Relaxed structures: amorphous Ta44Al36Hf13Si7 oxide

A learned potential made each cell by melting and quenching, and DFT then relaxed it at 0 K.

A cell of the glass, with its volume free (Al12Hf4O65Si2Ta14), relaxed in r2SCAN+rVV10:
97
Lattice="10.7915 0 0 0 10.7915 0 0 0 10.7915" pbc="T T T"
O 2.254 2.034 0.017
O 7.128 4.247 0.002
O 10.134 3.226 0.104
Ta 4.095 1.832 0.349
Al 7.204 8.114 0.531
Si 4.329 7.037 0.736
O 1.673 4.439 0.932
O 7.076 9.817 0.889
Ta 8.495 3.494 0.977
O 0.375 0.426 1.308
Al 1.526 6.14 1.309
O 5.716 7.495 1.45
O 7.846 1.792 1.46
O 4.133 3.365 1.493
O 10.294 8.938 1.464
O 5.165 0.948 1.754
O 3.206 6.564 1.83
O 8.083 7.403 1.969
Ta 6.891 0.354 2.161
Al 2.624 3.732 2.231
O 0.239 6.278 2.43
O 8.636 4.439 2.514
Al 9.741 7.501 2.632
Ta 10.623 10.416 2.941
O 2.036 2.278 3.011
Al 6.57 7.229 3.081
O 8.503 10.414 3.186
O 10.152 1.369 3.625
O 2.246 4.884 3.564
O 1.475 10.259 3.762
Al 3.261 6.377 3.9
O 10.213 8.677 3.923
O 6.502 8.849 3.928
O 4.916 7.027 3.997
O 6.46 0.891 4.098
Al 0.539 5.526 4.071
O 6.938 5.775 4.115
O 1.993 7.51 4.05
O 9.539 6.424 4.248
O 4.401 2.986 4.348
Al 8.495 4.89 4.325
O 10.397 4.012 4.394
Ta 2.645 2.244 4.742
O 7.968 3.035 4.742
Al 2.082 9.019 4.874
Ta 9.833 2.372 5.141
Hf 7.665 10.227 5.052
O 3.414 0.661 5.167
Ta 6.028 2.55 5.242
Al 5.319 8.397 5.254
Al 5.634 5.789 5.436
O 3.751 5.784 5.624
O 3.716 9.064 5.579
O 0.883 1.643 5.658
Ta 10.267 7.652 5.725
O 0.735 6.02 5.816
O 8.528 8.633 5.85
O 8.845 0.82 6.093
O 5.978 4.198 6.076
O 0.807 8.867 6.131
O 8.632 5.004 6.217
O 2.288 3.475 6.3
O 6.086 7.2 6.438
O 6.092 9.692 6.35
O 5.633 1.495 6.688
Hf 4.284 10.677 6.844
O 10.044 2.92 7.121
Hf 2.509 5.326 7.069
O 9.448 7.295 7.517
Ta 1.316 2.101 7.586
Hf 7.483 8.188 7.688
O 2.88 1.169 7.757
Ta 8.65 4.267 7.867
O 1.553 6.776 8.133
O 7.958 10.128 8.093
O 0.139 0.709 8.162
Ta 8.977 0.877 8.2
O 4.089 4.881 8.249
O 3.839 9.407 8.305
O 6.957 5.053 8.363
O 7.985 2.476 8.488
O 1.358 3.6 8.793
O 9.79 5.224 9.037
Ta 10.767 6.898 9.073
Ta 5.498 4.53 9.449
O 7.2 7.765 9.611
O 10.011 8.567 9.614
O 5.072 2.698 9.755
Si 3.319 9.547 9.814
O 1.699 9.75 9.982
O 9.373 0.414 10.051
O 4.053 0.026 10.455
Al 1.064 3.306 10.532
O 4.761 5.767 10.641
O 3.702 8.197 10.637
Ta 10.739 10.02 10.647
O 0.838 6.792 10.694

A cell of the glass, with its volume free (Al12Hf4O67Si3Ta14), relaxed in r2SCAN+rVV10:
100
Lattice="10.9698 0 0 0 10.9698 0 0 0 10.9698" pbc="T T T"
O 8.521 7.9 0.243
Ta 5.311 1.434 0.347
O 7.251 5.385 0.435
O 2.177 7.028 0.43
O 3.484 9.222 0.362
O 10.479 6.294 0.54
O 7.245 1.216 0.646
O 3.242 1.851 0.551
O 1.7 4.266 0.64
Si 5.764 5.907 0.741
O 5.639 7.563 0.736
Al 7.091 8.593 1.075
O 0.341 8.943 1.232
Al 8.783 1.982 1.261
O 9.254 3.63 1.381
Hf 8.865 5.495 1.561
Ta 2.234 8.775 1.645
O 5.156 5.386 2.11
O 4.96 0.797 2.179
O 9.716 0.951 2.339
Al 1.931 3.932 2.343
O 7.077 9.9 2.342
O 7.743 7.266 2.418
O 2.245 10.566 2.354
Ta 3.061 1.288 2.584
O 1.308 2.274 2.582
O 3.545 3.43 2.792
O 3.017 7.937 3.101
O 1.436 5.244 3.34
O 7.113 1.883 3.537
Al 4.562 4.647 3.534
O 7.856 4.749 3.516
Ta 6.467 0.034 3.689
O 9.909 6.097 3.703
Ta 10.648 1.584 3.852
O 10.391 3.458 4.1
Ta 7.881 6.638 4.174
O 3.554 1.313 4.332
O 5.068 9.851 4.259
O 5.971 6.949 4.444
Al 7.256 3.359 4.515
Ta 0.148 5.058 4.687
Hf 4.21 8.168 4.723
O 5.676 4.127 4.835
O 3.791 5.678 4.849
O 1.019 0.802 4.909
O 9.37 1.336 5.124
O 8.811 7.932 5.128
O 7.611 10.459 5.135
Al 2.346 1.773 5.54
O 1.858 3.473 5.473
O 2.797 9.105 5.805
O 6.095 1.297 5.96
O 7.502 5.794 6.021
Al 2.75 4.835 6.07
Ta 5.52 5.744 6.195
O 1.338 5.864 6.238
Al 8.343 9.188 6.157
O 7.974 3.202 6.25
O 10.059 5.009 6.484
Hf 8.11 1.069 6.63
O 4.801 7.378 6.579
O 0.303 8.04 6.833
O 3.342 1.562 6.907
O 9.436 10.284 6.901
Si 4.894 1.225 7.073
O 4.073 4.782 7.236
Ta 1.854 8.926 7.376
Ta 8.324 4.73 7.531
O 7.237 8.903 7.456
O 4.948 10.635 7.558
Ta 0.017 6.342 7.789
O 9.962 1.443 8.035
O 6.415 5.003 8.019
O 5.419 2.388 8.136
O 1.153 10.461 8.148
O 9.117 6.32 8.28
Al 10.401 10.7 8.261
O 7.526 0.461 8.585
O 2.719 7.822 8.589
Ta 6.191 9.778 8.723
O 9.145 3.67 8.907
Ta 4.886 3.962 9.015
O 0.89 5.392 9.131
O 5.291 8.236 9.112
Si 10.082 2.398 9.349
O 3.136 3.556 9.309
O 0.105 7.776 9.265
O 0.618 2.515 9.815
O 9.73 10.087 9.856
O 5.101 0.237 10.028
Al 8.175 0.191 10.237
Hf 3.879 7.571 10.244
O 4.757 5.649 10.37
O 9.318 1.58 10.545
Al 2.126 2.886 10.538
O 7.106 9.752 10.548
O 5.569 3.187 10.638
Ta 10.214 8.364 10.78
Al 1.058 5.747 10.878

A cell of the glass, with its volume free (Al11Hf5O68Si2Ta15), relaxed in r2SCAN+rVV10:
101
Lattice="10.8816 0 0 0 10.8816 0 0 0 10.8816" pbc="T T T"
O 9.898 7.147 0.408
O 7.383 4.513 0.451
Hf 9.335 5.064 0.483
O 5.128 8.557 0.559
Hf 8.868 1.144 0.667
Ta 0.748 2.734 0.69
Al 2.513 5.778 0.849
O 0.252 9.4 0.906
O 4.706 0.747 0.954
O 1.841 1.049 1.02
O 9.64 3.004 1.08
O 1.916 4.119 1.099
Ta 6.86 8.72 1.096
O 4.903 3.55 1.157
Ta 5.601 5.254 1.308
O 1.494 7.056 1.368
Si 0.133 7.873 1.405
O 7.399 10.631 1.482
O 4.006 6.074 1.638
O 6.91 6.884 1.761
Al 4.884 2.057 2.032
O 10.386 5.331 2.145
O 0.599 2.26 2.658
O 9.069 1.026 2.754
O 6.495 1.972 2.792
O 10.338 7.775 2.93
O 3.147 9.964 2.933
Ta 1.988 0.643 2.987
O 7.181 8.916 3.092
O 3.587 1.937 3.218
O 6.214 4.833 3.152
Al 9.951 2.351 3.546
O 5.003 7.537 3.54
O 0.593 10.182 3.514
Ta 7.458 10.876 3.511
O 8.871 3.804 3.602
Al 6.758 7.278 3.748
Ta 9.927 5.771 3.878
Ta 7.015 3.389 4.058
O 8.226 6.368 4.094
Ta 3.6 8.526 4.087
O 5.826 10.803 4.47
O 2.284 7.3 4.592
Ta 10.499 9.017 4.569
O 8.866 9.917 4.599
O 1.874 1.176 4.742
O 7.747 1.585 4.833
O 0.212 4.51 4.831
O 2.777 4.545 5.043
O 5.285 3.166 5.116
O 10.788 6.987 5.223
O 10.17 2.075 5.279
Hf 3.269 2.558 5.257
O 6.525 7.528 5.547
O 3.999 9.236 5.722
Ta 1.707 5.845 5.785
O 7.463 4.043 5.872
Al 5.027 10.655 6.05
O 0.321 9.43 6.231
Al 0.082 3.343 6.306
O 3.893 1.009 6.624
Ta 8.61 1.771 6.592
O 1.685 2.609 6.73
Ta 5.819 3.94 6.911
O 0.569 4.892 7.113
O 6.22 9.853 7.072
O 9.216 0.209 7.303
O 6.731 1.871 7.269
Ta 6.375 8.044 7.263
O 4.035 3.39 7.354
O 5.525 5.762 7.428
O 2.731 6.108 7.414
O 9.62 3.035 7.486
Al 10.788 10.389 7.608
O 8.157 7.918 7.892
O 1.218 0.476 8.234
Ta 2.731 1.871 8.203
O 4.807 7.853 8.567
O 6.728 3.814 8.668
Al 4.175 6.173 8.713
Hf 1.226 5.153 8.949
O 0.07 6.795 8.915
Al 6.535 2.087 9.007
O 10.494 9.428 9.096
O 4.83 2.025 9.38
O 1.926 3.117 9.375
Ta 9.427 7.777 9.365
O 8.498 5.972 9.587
O 5.198 10.345 9.568
Al 6.989 5.146 9.711
O 2.937 0.668 9.775
O 2.845 5.867 9.947
Al 4.297 8.894 9.916
O 5.434 5.781 10.144
O 2.589 9.009 10.096
O 7.617 1.53 10.164
Si 4.494 0.704 10.275
O 10.827 4.319 10.289
Hf 1.228 10.391 10.289
O 7.997 8.663 10.511
O 10.621 1.117 10.613

A cell of the glass, with its volume free (Al12Hf4O65Si2Ta14), relaxed in r2SCAN+rVV10:
97
Lattice="10.9699 0 0 0 10.9699 0 0 0 10.9699" pbc="T T T"
O 8.284 6.802 0.041
O 6.154 4.479 0.254
Al 1.083 10.634 0.302
Ta 9.327 8.435 0.535
Ta 5.612 8.965 0.562
O 7.401 9.281 0.615
Al 5.875 2.812 0.692
O 2.513 0.492 0.792
O 8.817 1.974 0.819
O 2.127 7.853 0.834
Ta 2.801 4.107 1.018
O 4.117 2.728 1.213
O 0.049 9.531 1.173
O 5.853 7.033 1.392
O 10.53 6.997 1.504
O 3.83 5.456 1.714
O 6.662 2.343 2.145
O 1.397 3.808 2.137
O 5.019 9.48 2.23
Al 8.427 1.953 2.588
Si 5.069 6.139 2.553
Hf 0.999 8.297 2.602
O 9.011 8.608 2.55
O 10.173 2.196 2.989
O 8.281 0.265 3.141
O 5.95 4.944 3.08
Hf 9.595 6.399 3.164
O 1.79 6.53 3.272
O 2.523 9.486 3.361
O 1.839 1.406 3.515
Al 6.291 3.346 3.56
O 4.482 7.128 3.646
Al 4.164 8.831 3.6
Ta 0.723 2.861 3.731
O 0.131 10.075 3.947
O 7.971 3.095 4.032
O 7.874 6.533 4.04
Ta 9.126 9.907 4.025
O 10.172 4.684 4.079
O 10.778 7.502 4.248
Al 1.755 10.812 4.316
O 5.17 2.82 4.714
O 1.753 4.286 4.922
Al 8.847 4.108 5.132
Ta 1.4 6.311 5.091
O 7.881 8.918 5.066
O 4.537 9.181 5.244
O 0.341 2.196 5.54
O 9.287 0.122 5.685
O 2.172 7.927 5.672
Ta 7.444 7.176 5.822
O 2.626 0.258 5.868
O 7.844 5.19 6.116
Si 5.176 2.362 6.237
Al 4.256 10.556 6.233
O 10.875 6.042 6.319
O 5.428 0.8 6.442
O 5.703 7.084 6.446
Al 2.527 4.047 6.504
O 2.959 5.741 6.533
O 9.031 3.102 6.631
Ta 10.01 1.438 6.683
O 3.599 2.65 6.712
Hf 3.82 7.659 6.774
O 6.172 3.24 7.166
Al 2.228 1.461 7.311
O 8.539 7.46 7.294
O 0.647 0.61 7.52
O 10.869 8.597 7.614
O 4.034 9.522 7.628
O 1.545 3.235 7.762
Ta 7.672 4.197 7.928
Ta 10.294 6.751 7.959
O 9.349 0.898 8.459
O 9.211 5.27 8.472
O 0.958 5.8 8.664
O 3.04 0.719 8.793
O 6.578 5.509 8.767
Hf 10.711 10.167 8.761
O 2.95 7.749 8.881
Al 3.243 9.642 9.157
O 8.079 2.984 9.303
Al 1.287 4.111 9.312
O 1.522 9.642 9.785
O 10.704 7.506 9.998
O 9.304 9.593 10.043
O 10.794 3.463 10.062
Ta 1.619 7.175 10.145
O 5.496 7.64 10.052
Ta 9.594 2.075 10.151
O 2.605 3.015 10.229
O 0.026 0.708 10.375
O 5.499 1.646 10.416
Ta 3.652 1.327 10.524
Ta 6.589 6.162 10.541
O 4.385 10.107 10.452
O 2.039 5.317 10.666

A cell of the glass, with its volume free (Al12Hf4O65Si2Ta14), relaxed in r2SCAN+rVV10:
97
Lattice="10.7617 0 0 0 10.7617 0 0 0 10.7617" pbc="T T T"
O 6.001 4.763 0.023
Al 2.864 3.603 0.078
O 10.207 7.285 0.253
O 10.707 9.742 0.363
O 3.682 0.502 0.52
O 7.724 2.699 0.724
Al 5.966 3.099 0.659
O 2.231 8.821 0.8
O 4.831 7.44 0.908
O 7.892 8.607 0.91
O 1.709 2.755 1.109
O 4.2 3.011 1.094
Hf 4.267 9.369 1.292
O 9.834 2.848 1.645
Ta 0.47 8.255 1.676
Ta 3.095 1.582 2.156
O 8.445 5.228 2.151
O 6.12 9.896 2.243
Al 8.141 3.48 2.342
O 6.246 3.384 2.514
O 1.152 6.659 2.512
Al 0.498 2.658 2.646
O 9.479 7.8 2.659
O 3.978 0.056 2.852
O 1.356 1.06 2.88
Ta 7.812 9.039 2.85
O 3.927 5.51 3.108
O 3.623 8.35 3.061
O 0.688 9.448 3.142
Si 8.82 6.36 3.199
Al 4.749 3.979 3.296
O 0.994 4.128 3.37
O 8.993 10.376 3.373
O 3.621 2.665 3.55
Si 0.74 5.621 3.751
O 7.499 7.152 3.784
Al 5.399 10.47 3.906
O 8.254 3.109 4.104
O 10.43 1.982 4.236
O 9.957 5.864 4.239
Ta 3.388 6.934 4.167
Ta 0.071 0.084 4.343
O 6.674 9.29 4.508
O 5.912 1.203 4.783
Al 6.685 2.763 4.808
O 5.549 4.102 4.907
O 1.746 6.148 4.901
O 4.952 6.848 5.221
O 4.29 10.194 5.251
Al 9.276 2.687 5.578
O 10.317 9.362 5.581
O 1.471 0.16 5.75
Ta 6.667 7.714 5.81
O 2.707 8.131 6.093
Al 2.853 9.867 6.143
Al 4.825 0.792 6.272
Al 5.309 5.142 6.308
O 8.494 7.75 6.253
O 9.725 1.133 6.404
O 3.873 2.305 6.439
O 7.494 2.711 6.434
O 3.543 5.203 6.646
O 6.756 6.025 6.646
O 9.836 4.061 6.677
Ta 9.949 8.447 7.131
O 1.33 2.663 7.204
O 6.042 8.795 7.189
O 0.275 6.897 7.282
Ta 2.968 3.499 7.484
O 3.596 10.677 7.527
Hf 2.479 6.819 7.589
Hf 0.425 0.98 7.663
O 5.836 0.995 7.732
O 5.377 4.049 7.826
Ta 10.379 5.081 8.109
O 0.346 9.737 8.135
Ta 6.62 2.709 8.178
O 1.589 5.036 8.162
O 4.35 6.991 8.608
Al 5.513 8.376 8.771
O 8.832 8.869 8.762
O 9.033 6.161 8.872
O 8.185 3.243 9.061
O 2.016 8.044 9.067
Hf 4.212 0.718 9.306
O 3.229 2.812 9.253
O 2.009 0.488 9.377
O 10.143 1.353 9.443
O 6.616 7.281 9.664
O 10.541 4.119 9.798
O 5.754 2.082 9.897
Ta 1.347 9.598 9.896
O 4.876 9.6 9.874
Ta 8.514 7.654 10.119
Ta 4.873 6.149 10.376
Ta 9.448 2.734 10.452
O 3.214 5.28 10.528

A cell of the glass, with its volume free (Al11Hf4O68Si3Ta15), relaxed in r2SCAN+rVV10:
101
Lattice="11.0771 0 0 0 11.0771 0 0 0 11.0771" pbc="T T T"
O 5.207 10.309 0.015
O 6.628 8.368 0.151
Ta 10.646 4.066 0.496
O 4.065 4.935 0.724
Al 10.256 10.28 0.772
O 9.225 2.918 0.904
O 4.156 1.218 0.967
O 1.277 3.595 1.023
O 8.703 6.866 0.992
O 8.607 9.606 1.039
O 4.252 7.709 1.098
Hf 4.867 3.199 1.275
O 1.538 7.276 1.334
Ta 6.771 10.061 1.313
O 7.159 0.813 1.422
O 0.553 9.945 1.833
O 9.841 0.507 1.991
Al 8.585 1.73 2.012
O 1.76 1.245 2.111
O 10.468 5.105 2.086
O 6.44 3.505 2.166
Si 3.318 1.085 2.38
Al 0.873 8.416 2.57
Hf 3.316 6.826 2.715
Al 0.324 0.499 2.845
Ta 9.178 6.483 2.764
O 3.631 2.661 2.864
O 6.004 9.558 2.889
Hf 1.622 3.391 3.043
O 2.395 5.189 3.256
O 10.57 7.696 3.259
O 11.017 2.244 3.406
O 8.05 5.188 3.454
O 7.894 7.843 3.48
O 3.647 11.06 3.506
O 8.321 2.448 3.642
O 2.369 8.448 3.57
Al 7.147 3.784 3.7
O 4.967 6.929 3.717
Al 6.214 8.112 3.911
O 1.037 10.839 4.313
Al 9.821 2.697 4.573
O 8.817 10.043 4.639
Ta 2.638 10.053 4.877
O 1.842 2.765 5.039
O 6.003 3.878 5.019
O 10.302 4.257 5.066
Al 8.592 8.275 5.152
O 9.265 6.653 5.275
O 4.212 8.943 5.542
O 6.736 8.254 5.676
O 9.582 1.592 5.879
Si 10.193 5.559 5.982
O 0.679 6.2 6.013
O 1.359 8.957 6.048
Ta 9.02 10.933 6.238
O 3.273 4.805 6.373
O 2.933 0.043 6.514
Ta 2.394 2.972 6.733
Ta 5.234 4.21 6.652
O 9.574 8.894 6.659
O 4.195 2.505 6.789
Ta 5.129 7.944 6.837
O 5.656 6.065 6.866
O 7.323 10.907 6.931
Ta 1.893 6.008 7.404
O 3.375 7.224 7.369
O 9.793 5.193 7.487
Ta 0.265 9.091 7.466
O 10.473 10.925 7.633
O 6.67 3.312 7.658
O 1.356 4.214 7.776
O 1.5 1.573 8.017
Si 2.529 0.222 8.092
O 5.494 9.112 8.344
O 0.633 7.432 8.367
O 1.562 10.08 8.522
Al 6.83 10.343 8.495
O 4.429 4.264 8.725
O 8.823 1.651 8.821
Ta 10.692 1.369 9.059
Al 9.307 5.394 9.105
O 3.625 0.548 9.196
O 8.405 6.873 9.22
O 6.368 0.747 9.305
Ta 7.237 2.645 9.263
O 8.12 9.614 9.389
O 2.207 5.893 9.545
O 5.098 6.863 9.65
O 10.927 3.033 9.805
O 8.224 4.145 9.764
Ta 3.969 5.442 9.986
O 2.754 8.447 10.175
Al 4.895 0.884 10.343
O 10.639 5.665 10.358
O 10.735 0.281 10.491
O 5.649 2.649 10.543
Hf 0.963 7.376 10.52
Ta 8.464 8.136 10.55
Ta 4.568 8.505 10.573
O 10.469 8.651 10.694
